Relaxed crystal structures

Zr7Ni3 (P63mc), relaxed in r2SCAN:
{"group": "P6_3mc", "cell": {"a": 8.946, "c": 5.649}, "sites": [["Zr", "2b", "1/3", "2/3", 0], ["Zr", "6c", 0.1313, 0.8687, 0.1664], ["Zr", "6c", 0.4577, 0.5423, 0.4728], ["Ni", "6c", 0.1878, 0.8122, 0.7348]]}

Zr4CuGa (I422), relaxed in r2SCAN:
{"group": "I422", "cell": {"a": 6.902, "c": 4.943}, "sites": [["Zr", "8j", 0.3459, 0.8459, 0.25], ["Cu", "2a", 0, 0, 0], ["Ga", "2b", 0, 0, 0.5]]}

Zr4Ir (P-421c), relaxed in r2SCAN:
{"group": "P-42_1c", "cell": {"a": 5.804, "c": 6.464}, "sites": [["Zr", "8e", 0.3729, 0.235, 0.1575], ["Ir", "2a", 0, 0, 0]]}

Zr6ZnSn (Pm-3), relaxed in r2SCAN:
{"group": "Pm-3", "cell": {"a": 5.569}, "sites": [["Zr", "6f", 0.2453, 0, 0.5], ["Zn", "1a", 0, 0, 0], ["Sn", "1b", 0.5, 0.5, 0.5]]}

Zr6ZnSn (P-6m2), relaxed in r2SCAN:
{"group": "P-6m2", "cell": {"a": 6.232, "c": 5.125}, "sites": [["Zr", "3j", 0.83, 0.17, 0], ["Zr", "3k", 0.17, 0.83, 0.5], ["Zn", "1c", "1/3", "2/3", 0], ["Sn", "1f", "2/3", "1/3", 0.5]]}

Zr6ZnSn (Fm-3m), relaxed in r2SCAN:
{"group": "Fm-3m", "cell": {"a": 8.809}, "sites": [["Zr", "24d", 0, 0.25, 0.25], ["Zn", "4a", 0, 0, 0], ["Sn", "4b", 0.5, 0.5, 0.5]]}

Zr6CoBi2 (P-62m), relaxed in r2SCAN:
{"group": "P-62m", "cell": {"a": 7.912, "c": 3.661}, "sites": [["Zr", "3f", 0.3941, 0, 0], ["Zr", "3g", 0.7654, 0, 0.5], ["Co", "1a", 0, 0, 0], ["Bi", "2d", "1/3", "2/3", 0.5]]}
